Relaxed structures from a DFT study of these cases:
- HfCl4 adsorbed on a full inhibitor layer of pivalic acid (bound by tBuCOOH → C5H9O2* + ½ H2; 3.8 per nm²) on bare Ru(0001)
- the reaction HfCl4 → HfCl3* + Cl* at a full inhibitor layer of pivalic acid (bound by tBuCOOH → C5H9O2* + ½ H2; 3.8 per nm²) on bare Ru(0001)
- the reaction [C5H9O2]* + HfCl4 → Cl* + [C5H9O2]HfCl3* at a full inhibitor layer of pivalic acid (bound by tBuCOOH → C5H9O2* + ½ H2; 3.8 per nm²) on bare Ru(0001)
- HfCl4 adsorbed on a full inhibitor layer of pivalic acid (bound by tBuCOOH → C5H9O2* + ½ H2; 3.8 per nm²), less one molecule per cell, on bare Ru(0001)
- the reaction HfCl4 → HfCl3* + Cl* at a full inhibitor layer of pivalic acid (bound by tBuCOOH → C5H9O2* + ½ H2; 3.8 per nm²), less one molecule per cell, on bare Ru(0001)
- the reaction HfCl4 → HfCl4* (between the inhibitors) at a full inhibitor layer of pivalic acid (bound by tBuCOOH → C5H9O2* + ½ H2; 3.8 per nm²), less one molecule per cell, on bare Ru(0001)
- the reaction [C5H9O2]* + HfCl4 → Cl* + [C5H9O2]HfCl3* at a full inhibitor layer of pivalic acid (bound by tBuCOOH → C5H9O2* + ½ H2; 3.8 per nm²), less one molecule per cell, on bare Ru(0001)

They can include metastable forms and reference structures, such as a clean host or a free molecule. Learned potentials proposed many of the starting structures, and made any amorphous part.

A slab (C25H45O10Ru100), relaxed in r2SCAN+rVV10 with the first 50 atoms held:
180
Lattice="13.485 0 0 -6.7425 11.6784 0 0 0 25" pbc="T T F"
Ru 0 1.557 6
Ru 2.697 1.557 6
Ru 5.394 1.557 6
Ru 8.091 1.557 6
Ru 10.788 1.557 6
Ru -1.349 3.893 6
Ru 1.348 3.893 6
Ru 4.045 3.893 6
Ru 6.742 3.893 6
Ru 9.439 3.893 6
Ru -2.697 6.229 6
Ru 0 6.229 6
Ru 2.697 6.229 6
Ru 5.394 6.229 6
Ru 8.091 6.229 6
Ru -4.046 8.564 6
Ru -1.349 8.564 6
Ru 1.348 8.564 6
Ru 4.045 8.564 6
Ru 6.742 8.564 6
Ru -5.394 10.9 6
Ru -2.697 10.9 6
Ru 0 10.9 6
Ru 2.697 10.9 6
Ru 5.394 10.9 6
Ru 1.348 0.779 8.126
Ru 4.045 0.779 8.126
Ru 6.742 0.779 8.126
Ru 9.439 0.779 8.126
Ru 12.136 0.779 8.126
Ru 0 3.114 8.126
Ru 2.697 3.114 8.126
Ru 5.394 3.114 8.126
Ru 8.091 3.114 8.126
Ru 10.788 3.114 8.126
Ru -1.349 5.45 8.126
Ru 1.348 5.45 8.126
Ru 4.045 5.45 8.126
Ru 6.742 5.45 8.126
Ru 9.439 5.45 8.126
Ru -2.697 7.786 8.126
Ru 0 7.786 8.126
Ru 2.697 7.786 8.126
Ru 5.394 7.786 8.126
Ru 8.091 7.786 8.126
Ru -4.046 10.121 8.126
Ru -1.349 10.121 8.126
Ru 1.348 10.121 8.126
Ru 4.045 10.121 8.126
Ru 6.742 10.121 8.126
Ru 8.091 1.555 10.244
Ru 4.041 3.897 10.246
Ru 6.748 3.905 10.241
Ru 5.391 6.228 10.234
Ru 8.088 6.236 10.246
Ru 6.735 8.567 10.248
Ru 2.702 10.898 10.241
Ru -0.005 1.56 10.259
Ru 2.7 1.555 10.266
Ru 5.394 1.557 10.256
Ru 10.793 1.559 10.257
Ru -1.348 3.896 10.26
Ru 1.35 3.892 10.256
Ru 9.446 3.891 10.255
Ru -2.692 6.239 10.255
Ru -0.003 6.23 10.257
Ru 2.701 6.231 10.256
Ru -4.04 8.57 10.275
Ru -1.356 8.567 10.274
Ru 1.348 8.563 10.253
Ru 4.037 8.562 10.254
Ru -5.39 10.902 10.261
Ru -2.702 10.899 10.285
Ru -0.003 10.895 10.265
Ru 5.398 10.899 10.258
Ru 1.34 0.787 12.327
Ru 4.079 0.836 12.341
Ru 6.777 0.792 12.275
Ru 9.408 0.779 12.262
Ru 12.109 0.767 12.322
Ru 5.43 3.131 12.286
Ru 8.095 3.11 12.269
Ru 10.792 3.106 12.337
Ru 0.032 3.159 12.289
Ru 2.666 3.157 12.286
Ru -1.319 5.441 12.296
Ru 1.355 5.447 12.307
Ru 9.443 5.413 12.266
Ru 4.026 5.467 12.296
Ru 6.737 5.459 12.275
Ru 0.013 7.726 12.287
Ru 2.703 7.755 12.302
Ru 5.363 7.784 12.295
Ru 8.072 7.779 12.298
Ru -4.063 10.148 12.341
Ru -1.316 10.112 12.336
Ru 1.356 10.125 12.329
Ru 4.055 10.081 12.281
Ru 6.698 10.093 12.281
Ru -2.723 7.743 12.368
O 5.484 3.056 14.343
O 1.314 0.557 14.393
O 11.636 0.739 14.394
O 4.218 1.207 14.446
O 10.823 2.823 14.422
O 8.132 7.591 14.352
O -1.06 9.965 14.41
O 1.184 9.975 14.406
O -4.258 10.321 14.419
O -3.125 7.372 14.473
C 9.194 7.233 14.946
C 11.011 1.688 14.953
C 4.746 2.234 14.962
H 9.52 4.621 15.034
H 7.774 4.994 15.047
C 0.062 9.755 14.957
C -4.986 11.197 14.969
H 8.535 0.631 15.391
H -0.758 7.279 15.369
H 1.021 7.314 15.398
H 5.995 10.606 15.414
H 8.515 2.397 15.505
H 6.992 9.135 15.485
C 8.693 4.998 15.643
H 3.02 4.135 15.674
H 2.283 2.533 15.823
C 8.82 1.484 16.016
C 0.117 7.561 15.962
C 6.7 10.037 16.022
C 8.974 6.398 16.21
H 3.699 10.967 16.209
C 10.334 1.454 16.304
C 2.988 3.227 16.283
H 6.861 6.882 16.345
C 0.08 9.062 16.315
C 4.396 2.61 16.396
H 5.357 4.562 16.351
C -5.543 10.893 16.359
H 0.141 1.108 16.489
H 8.548 4.309 16.477
H -2.064 9.155 16.492
H -2.404 6.005 16.555
H 2.232 9.182 16.578
H -4.232 9.201 16.673
H 3.852 0.561 16.786
H 10.598 3.55 16.836
C 10.681 0.098 16.899
C 5.365 3.651 16.949
H 0.113 6.971 16.882
H 6.197 9.74 16.947
H 8.273 1.409 16.961
H 6.386 3.267 16.967
C 7.73 6.808 16.999
C 0.789 0.482 17.102
C -3.277 6.359 17.103
C -1.187 9.385 17.091
C 1.32 9.431 17.118
H 11.734 0.037 17.151
C -4.579 10.08 17.211
C 4.404 1.363 17.268
C 10.744 2.566 17.273
H 2.624 3.496 17.278
H 1.336 10.499 17.343
H 5.43 1.019 17.425
H 1.66 1.069 17.391
H -1.222 10.443 17.355
H 11.798 2.466 17.544
H -3.05 7.346 17.506
H 7.858 7.754 17.517
H -3.707 10.659 17.508
H 7.53 6.037 17.749
H 3.361 11.632 17.815
H 10.026 5.684 17.943
H 0.258 0.206 18.016
H 5.074 3.903 17.972
H -1.215 8.801 18.014
H 1.313 8.884 18.063
H -5.09 9.759 18.122
H 3.963 1.571 18.246
H 10.152 2.494 18.189

A slab (C25Cl4H45HfO10Ru100), relaxed in r2SCAN+rVV10 with the first 50 atoms held:
185
Lattice="13.485 0 0 -6.7425 11.6784 0 0 0 30" pbc="T T F"
Ru 0 1.557 6
Ru 2.697 1.557 6
Ru 5.394 1.557 6
Ru 8.091 1.557 6
Ru 10.788 1.557 6
Ru -1.349 3.893 6
Ru 1.348 3.893 6
Ru 4.045 3.893 6
Ru 6.742 3.893 6
Ru 9.439 3.893 6
Ru -2.697 6.229 6
Ru 0 6.229 6
Ru 2.697 6.229 6
Ru 5.394 6.229 6
Ru 8.091 6.229 6
Ru -4.046 8.564 6
Ru -1.349 8.564 6
Ru 1.348 8.564 6
Ru 4.045 8.564 6
Ru 6.742 8.564 6
Ru -5.394 10.9 6
Ru -2.697 10.9 6
Ru 0 10.9 6
Ru 2.697 10.9 6
Ru 5.394 10.9 6
Ru 1.348 0.779 8.126
Ru 4.045 0.779 8.126
Ru 6.742 0.779 8.126
Ru 9.439 0.779 8.126
Ru 12.136 0.779 8.126
Ru 0 3.114 8.126
Ru 2.697 3.114 8.126
Ru 5.394 3.114 8.126
Ru 8.091 3.114 8.126
Ru 10.788 3.114 8.126
Ru -1.349 5.45 8.126
Ru 1.348 5.45 8.126
Ru 4.045 5.45 8.126
Ru 6.742 5.45 8.126
Ru 9.439 5.45 8.126
Ru -2.697 7.786 8.126
Ru 0 7.786 8.126
Ru 2.697 7.786 8.126
Ru 5.394 7.786 8.126
Ru 8.091 7.786 8.126
Ru -4.046 10.121 8.126
Ru -1.349 10.121 8.126
Ru 1.348 10.121 8.126
Ru 4.045 10.121 8.126
Ru 6.742 10.121 8.126
Ru -0.005 1.561 10.245
Ru 4.046 3.893 10.244
Ru 2.673 6.236 10.21
Ru 5.403 6.227 10.219
Ru 4.045 8.559 10.225
Ru 2.698 10.909 10.245
Ru 5.403 10.9 10.247
Ru 2.702 1.554 10.256
Ru 5.392 1.55 10.264
Ru 8.091 1.556 10.259
Ru 10.791 1.56 10.26
Ru -1.356 3.894 10.264
Ru 1.355 3.896 10.254
Ru 6.742 3.889 10.259
Ru 9.44 3.89 10.262
Ru -2.695 6.228 10.26
Ru -0.013 6.227 10.255
Ru 8.093 6.23 10.264
Ru -4.038 8.558 10.278
Ru -1.35 8.572 10.274
Ru 1.345 8.571 10.259
Ru 6.755 8.556 10.261
Ru -5.387 10.896 10.259
Ru -2.689 10.889 10.272
Ru -0.003 10.907 10.282
Ru 3.998 5.484 12.244
Ru 1.347 0.755 12.296
Ru 4.05 0.774 12.268
Ru 9.426 0.794 12.273
Ru 12.125 0.756 12.298
Ru 2.66 3.107 12.337
Ru 5.407 3.091 12.313
Ru 8.118 3.107 12.278
Ru 0.007 3.158 12.275
Ru -1.338 5.442 12.287
Ru 6.722 5.45 12.331
Ru 9.45 5.401 12.281
Ru 1.334 5.463 12.287
Ru 0.009 7.731 12.284
Ru -2.688 7.756 12.35
Ru 2.713 7.781 12.311
Ru 5.363 7.778 12.286
Ru 8.128 7.77 12.34
Ru -4.042 10.138 12.326
Ru 1.348 10.148 12.307
Ru 4.053 10.101 12.271
Ru 6.749 10.108 12.268
Ru 6.726 0.815 12.362
Ru 10.803 3.099 12.356
Ru -1.304 10.109 12.365
Cl 4.117 8.667 14.229
O 1.322 0.506 14.36
O 11.861 0.707 14.38
O 11.161 2.833 14.43
O 8.394 7.636 14.418
O 1.266 10.125 14.376
O -4.106 10.371 14.412
O 6.5 1.062 14.55
O 5.253 2.888 14.481
O -2.859 7.531 14.455
O -0.955 9.845 14.464
Hf 4.09 4.629 14.616
Cl 1.903 3.414 14.671
Cl 6.334 5.635 14.738
H 1.241 7.356 14.941
C 11.349 1.699 14.97
H 8.654 4.945 15.018
C -3.994 7.368 14.991
C 0.205 9.742 14.959
C -4.877 11.212 14.959
C 5.85 1.929 15.141
H -0.527 7.257 15.166
H 10.388 4.884 15.351
H 8.891 0.809 15.529
H 8.992 2.572 15.625
H 6.204 10.464 15.599
C 0.423 7.48 15.66
H 7.305 9.079 15.693
C 9.415 5.129 15.777
C 9.256 1.646 16.134
H 3.558 1.363 16.242
C 0.415 8.915 16.232
C 6.982 9.988 16.197
C 9.409 6.574 16.306
H 2.593 9.026 16.253
H 3.968 11.027 16.256
C 10.766 1.516 16.368
C -5.315 10.956 16.394
H 0.21 1.063 16.46
Cl 3.463 5.94 16.509
H 0.587 6.758 16.463
C 5.627 1.916 16.645
H 9.225 4.456 16.614
H 7.258 6.955 16.554
H -1.932 6.581 16.663
H -3.843 9.401 16.694
H -1.237 11.464 16.714
H 3.74 3.04 16.784
H -1.672 9.112 16.77
C 4.121 2.023 16.902
H 11.238 3.585 16.878
C 1.747 9.213 16.908
C 10.998 0.132 16.958
H 7.138 0.374 16.966
H 5.883 4.056 17.027
C 0.954 0.559 17.073
H 8.761 1.606 17.104
H 7.386 3.141 17.121
C 8.163 6.869 17.143
C 6.092 0.573 17.181
H 1.769 1.258 17.244
C -2.862 6.699 17.213
H 6.556 9.718 17.166
C -4.21 10.29 17.202
H 1.789 10.251 17.242
H 5.287 11.656 17.247
C 11.29 2.595 17.321
C 6.32 3.103 17.329
C -0.702 9.045 17.256
H -3.365 10.963 17.354
H -1.158 2.398 17.594
H -2.851 7.651 17.738
H 8.291 7.791 17.708
H 1.849 8.569 17.786
H 10.382 0.031 17.855
H 3.92 1.736 17.936
H 8.028 6.057 17.864
H -0.69 8.167 17.901
H -0.554 9.914 17.893
H 0.516 0.314 18.044
H -2.917 5.909 17.968
H 10.695 2.59 18.238
H -4.593 10.004 18.185
H 5.936 0.534 18.261
H 6.179 3.005 18.408

A slab (C25Cl4H45HfO10Ru100), relaxed in r2SCAN+rVV10 with the first 50 atoms held:
185
Lattice="13.485 0 0 -6.7425 11.6784 0 0 0 30" pbc="T T F"
Ru 0 1.557 6
Ru 2.697 1.557 6
Ru 5.394 1.557 6
Ru 8.091 1.557 6
Ru 10.788 1.557 6
Ru -1.349 3.893 6
Ru 1.348 3.893 6
Ru 4.045 3.893 6
Ru 6.742 3.893 6
Ru 9.439 3.893 6
Ru -2.697 6.229 6
Ru 0 6.229 6
Ru 2.697 6.229 6
Ru 5.394 6.229 6
Ru 8.091 6.229 6
Ru -4.046 8.564 6
Ru -1.349 8.564 6
Ru 1.348 8.564 6
Ru 4.045 8.564 6
Ru 6.742 8.564 6
Ru -5.394 10.9 6
Ru -2.697 10.9 6
Ru 0 10.9 6
Ru 2.697 10.9 6
Ru 5.394 10.9 6
Ru 1.348 0.779 8.126
Ru 4.045 0.779 8.126
Ru 6.742 0.779 8.126
Ru 9.439 0.779 8.126
Ru 12.136 0.779 8.126
Ru 0 3.114 8.126
Ru 2.697 3.114 8.126
Ru 5.394 3.114 8.126
Ru 8.091 3.114 8.126
Ru 10.788 3.114 8.126
Ru -1.349 5.45 8.126
Ru 1.348 5.45 8.126
Ru 4.045 5.45 8.126
Ru 6.742 5.45 8.126
Ru 9.439 5.45 8.126
Ru -2.697 7.786 8.126
Ru 0 7.786 8.126
Ru 2.697 7.786 8.126
Ru 5.394 7.786 8.126
Ru 8.091 7.786 8.126
Ru -4.046 10.121 8.126
Ru -1.349 10.121 8.126
Ru 1.348 10.121 8.126
Ru 4.045 10.121 8.126
Ru 6.742 10.121 8.126
Ru 2.695 1.553 10.243
Ru 1.359 3.888 10.235
Ru 4.037 3.891 10.225
Ru 6.735 3.886 10.242
Ru 2.686 6.249 10.205
Ru 5.392 6.234 10.243
Ru 8.092 6.248 10.243
Ru 2.707 10.902 10.247
Ru -0.007 1.548 10.26
Ru 5.398 1.548 10.253
Ru 8.094 1.554 10.27
Ru 10.794 1.556 10.265
Ru -1.359 3.891 10.253
Ru 9.438 3.893 10.254
Ru -2.692 6.236 10.271
Ru -0.006 6.233 10.251
Ru -4.039 8.567 10.282
Ru -1.348 8.574 10.275
Ru 1.348 8.573 10.261
Ru 4.046 8.557 10.263
Ru 6.744 8.558 10.281
Ru -5.392 10.894 10.266
Ru -2.688 10.885 10.268
Ru 0.001 10.909 10.284
Ru 5.402 10.891 10.257
Ru 1.356 0.784 12.308
Ru 4.038 0.794 12.255
Ru 9.445 0.765 12.27
Ru 12.118 0.761 12.325
Ru 0.027 3.137 12.269
Ru 2.714 3.108 12.276
Ru 5.355 3.104 12.3
Ru 8.091 3.112 12.285
Ru 10.775 3.093 12.331
Ru -1.328 5.432 12.302
Ru 1.358 5.444 12.303
Ru 3.98 5.437 12.26
Ru 6.78 5.418 12.281
Ru 9.461 5.44 12.259
Ru -2.687 7.784 12.344
Ru 0.027 7.765 12.284
Ru 2.699 7.775 12.285
Ru 1.375 10.145 12.304
Ru 4.056 10.102 12.28
Ru 6.723 10.109 12.289
Ru -4.045 10.156 12.333
Ru 6.713 0.827 12.355
Ru 5.383 7.783 12.375
Ru 8.135 7.781 12.35
Ru -1.284 10.113 12.379
Cl 0.017 4.586 14.233
O 1.42 0.657 14.377
O 11.847 0.83 14.42
O 10.843 2.832 14.404
O 8.43 7.622 14.438
O -2.821 7.684 14.437
O 1.347 10.198 14.368
O -4.142 10.428 14.411
O 6.386 1.166 14.509
O 5.156 3.025 14.481
Cl 7.372 4.779 14.529
O -0.865 9.864 14.493
Hf 4.853 5.176 14.58
H 0.976 7.262 14.819
Cl 5.28 7.592 14.873
C 11.206 1.764 14.983
H 9.728 4.99 15.031
C -3.933 7.474 15.007
C 0.308 9.767 14.959
C -4.854 11.317 14.965
C 5.742 2.037 15.108
H -0.741 7.397 15.268
H 6.258 10.473 15.492
C 0.28 7.485 15.64
H 8.706 1.179 15.737
H 7.402 9.137 15.704
H 2.712 8.708 15.825
H -2.301 5.388 15.897
H 9.019 2.891 16.023
C 10.097 5.367 15.982
Cl 3.071 5.26 16.146
H 3.559 1.074 16.19
C 0.568 8.891 16.193
C 7.019 10.05 16.153
H 3.741 11.127 16.178
H 0.132 1.095 16.397
C 10.724 1.586 16.424
C 9.224 1.889 16.39
H 3.469 2.82 16.436
H 7.404 6.516 16.387
H 0.459 6.73 16.41
C -3.902 6.768 16.373
C -5.322 11.057 16.388
C 5.482 1.958 16.601
C 2.025 8.947 16.636
H -3.757 9.613 16.648
H -1.165 11.502 16.625
C 3.961 1.909 16.763
H 9.812 4.661 16.761
C 10.898 0.152 16.901
H -1.92 3.542 16.922
H -1.905 7.382 16.91
C 0.878 0.64 17.041
H 7.12 0.572 17.011
H 5.543 4.104 17.044
H 2.272 9.934 17.023
C 6.045 0.657 17.144
C 8.22 6.746 17.062
H -1.343 9.42 17.104
H 6.542 9.796 17.104
H 5.196 11.578 17.058
H 1.651 1.381 17.226
H 7.117 3.297 17.184
C -4.237 10.398 17.226
C 6.046 3.177 17.338
H 8.827 1.785 17.402
C 11.448 2.559 17.368
C -2.872 7.265 17.381
H 2.178 8.218 17.436
C -0.315 9.216 17.393
H 8.009 7.717 17.513
H -3.47 11.105 17.541
H -1.05 2.191 17.636
H 3.728 1.748 17.818
H 10.372 0.026 17.852
H 8.24 6.005 17.866
H -3.153 8.193 17.87
H 0.08 10.077 17.93
H 0.42 0.382 18
H -0.31 8.369 18.082
H -4.68 9.961 18.124
H 5.813 0.576 18.209
H -2.773 6.499 18.157
H 10.869 2.664 18.29
H 5.859 3.053 18.407

A slab (C25Cl4H45HfO10Ru100), relaxed in r2SCAN+rVV10 with the first 50 atoms held:
185
Lattice="13.485 0 0 -6.7425 11.6784 0 0 0 30" pbc="T T F"
Ru 0 1.557 6
Ru 2.697 1.557 6
Ru 5.394 1.557 6
Ru 8.091 1.557 6
Ru 10.788 1.557 6
Ru -1.349 3.893 6
Ru 1.348 3.893 6
Ru 4.045 3.893 6
Ru 6.742 3.893 6
Ru 9.439 3.893 6
Ru -2.697 6.229 6
Ru 0 6.229 6
Ru 2.697 6.229 6
Ru 5.394 6.229 6
Ru 8.091 6.229 6
Ru -4.046 8.564 6
Ru -1.349 8.564 6
Ru 1.348 8.564 6
Ru 4.045 8.564 6
Ru 6.742 8.564 6
Ru -5.394 10.9 6
Ru -2.697 10.9 6
Ru 0 10.9 6
Ru 2.697 10.9 6
Ru 5.394 10.9 6
Ru 1.348 0.779 8.126
Ru 4.045 0.779 8.126
Ru 6.742 0.779 8.126
Ru 9.439 0.779 8.126
Ru 12.136 0.779 8.126
Ru 0 3.114 8.126
Ru 2.697 3.114 8.126
Ru 5.394 3.114 8.126
Ru 8.091 3.114 8.126
Ru 10.788 3.114 8.126
Ru -1.349 5.45 8.126
Ru 1.348 5.45 8.126
Ru 4.045 5.45 8.126
Ru 6.742 5.45 8.126
Ru 9.439 5.45 8.126
Ru -2.697 7.786 8.126
Ru 0 7.786 8.126
Ru 2.697 7.786 8.126
Ru 5.394 7.786 8.126
Ru 8.091 7.786 8.126
Ru -4.046 10.121 8.126
Ru -1.349 10.121 8.126
Ru 1.348 10.121 8.126
Ru 4.045 10.121 8.126
Ru 6.742 10.121 8.126
Ru -0.005 1.551 10.247
Ru 1.345 3.904 10.245
Ru 4.056 3.898 10.247
Ru 6.747 3.901 10.231
Ru -2.706 6.226 10.24
Ru 0.005 6.217 10.241
Ru -1.354 8.582 10.248
Ru 2.704 10.897 10.247
Ru 2.715 1.545 10.259
Ru 5.392 1.552 10.266
Ru 8.089 1.552 10.256
Ru 10.795 1.565 10.253
Ru -1.351 3.895 10.259
Ru 9.451 3.889 10.25
Ru 2.702 6.23 10.254
Ru 5.392 6.228 10.261
Ru 8.087 6.228 10.254
Ru -4.051 8.578 10.258
Ru 1.355 8.57 10.252
Ru 4.041 8.569 10.259
Ru 6.739 8.565 10.256
Ru -5.39 10.891 10.279
Ru -2.7 10.902 10.296
Ru 0.002 10.899 10.271
Ru 5.395 10.894 10.259
Ru 1.349 0.798 12.278
Ru 6.779 0.791 12.28
Ru 9.422 0.808 12.279
Ru 12.101 0.777 12.313
Ru 0.005 3.106 12.328
Ru 2.691 3.125 12.266
Ru 5.431 3.115 12.306
Ru 8.117 3.091 12.267
Ru 10.766 3.109 12.301
Ru -1.371 5.448 12.329
Ru 9.414 5.433 12.316
Ru 1.362 5.462 12.322
Ru 4.064 5.478 12.291
Ru 6.719 5.478 12.28
Ru -2.715 7.779 12.271
Ru 0 7.768 12.255
Ru 2.733 7.776 12.291
Ru 5.386 7.763 12.298
Ru 8.059 7.758 12.276
Ru -1.317 10.122 12.347
Ru 1.359 10.115 12.346
Ru 4.047 10.087 12.285
Ru 6.739 10.095 12.336
Ru 4.083 0.811 12.38
Ru -4.07 10.112 12.364
Cl 1.387 2.362 14.227
O 11.589 0.484 14.346
Cl -1.441 6.954 14.258
O 5.522 2.959 14.355
O 8.981 5.539 14.358
O 1.164 9.849 14.42
O -1.071 9.992 14.44
O 6.918 10.093 14.412
O -4.326 10.102 14.469
O 4.187 1.171 14.552
Cl 1.374 5.554 14.704
Hf -0.898 4.308 14.925
C 4.774 2.18 15.03
C 0.04 9.756 15
C -5.459 10.146 15.028
H 8.836 0.928 15.097
C 11.51 1.278 15.305
O -1.367 2.404 15.322
C 9.519 5.197 15.429
O 10.657 4.619 15.497
H 9.315 2.564 15.573
H 4.623 4.725 15.823
H 7.233 6.723 15.751
H 3.354 10.646 15.752
C 9.219 1.536 15.924
H 6.87 5.02 15.911
H 3.014 4.034 16.053
H 1.091 0.839 16.233
H 13.019 0.031 16.36
C 10.558 0.973 16.442
C 4.03 4.054 16.445
C 7.342 5.863 16.413
H -3.963 7.599 16.37
H 1.275 7.638 16.418
H -2.058 8.953 16.369
C 4.622 2.636 16.493
H 6.737 3.127 16.48
C 0.052 9.418 16.497
C -5.558 10.351 16.547
H 2.218 9.114 16.587
H 6.053 9.246 16.603
H -3.458 10.84 16.605
C 0.547 0.05 16.746
H 8.491 1.517 16.733
C 8.812 5.574 16.716
C 3.666 11.154 16.665
H -1.027 7.562 16.761
H 2.722 1.671 16.871
C -1.181 8.627 16.919
C 1.298 8.624 16.883
H -0.938 11.282 16.944
H 0.823 11.421 16.864
H 4.594 10.707 17.018
C 6.008 2.671 17.143
Cl -0.293 4.727 17.241
C -3.932 6.842 17.155
H 7.441 8.326 17.172
C 6.987 9.31 17.161
C -4.192 10.32 17.215
C 0.003 10.787 17.188
C 3.708 1.757 17.321
H 6.799 6.062 17.339
H 4.12 0.76 17.448
H 6.346 1.666 17.393
H -2.891 6.612 17.381
H -3.845 9.306 17.368
H 2.91 10.989 17.433
H 3.986 4.458 17.46
H 11.164 2.725 17.591
H 8.561 3.572 17.567
C 10.98 1.665 17.735
H 0.52 0.282 17.812
C 8.984 4.539 17.825
H 1.304 8.478 17.967
H -1.36 8.773 17.988
H 11.893 1.219 18.133
H 5.963 3.253 18.066
H 10.038 4.409 18.064
H 9.087 7.243 18.058
H 6.764 9.591 18.194
H -4.25 10.801 18.194
H 3.591 2.201 18.313
H 0.061 10.659 18.272
H 10.191 1.543 18.48
H 8.474 4.902 18.719
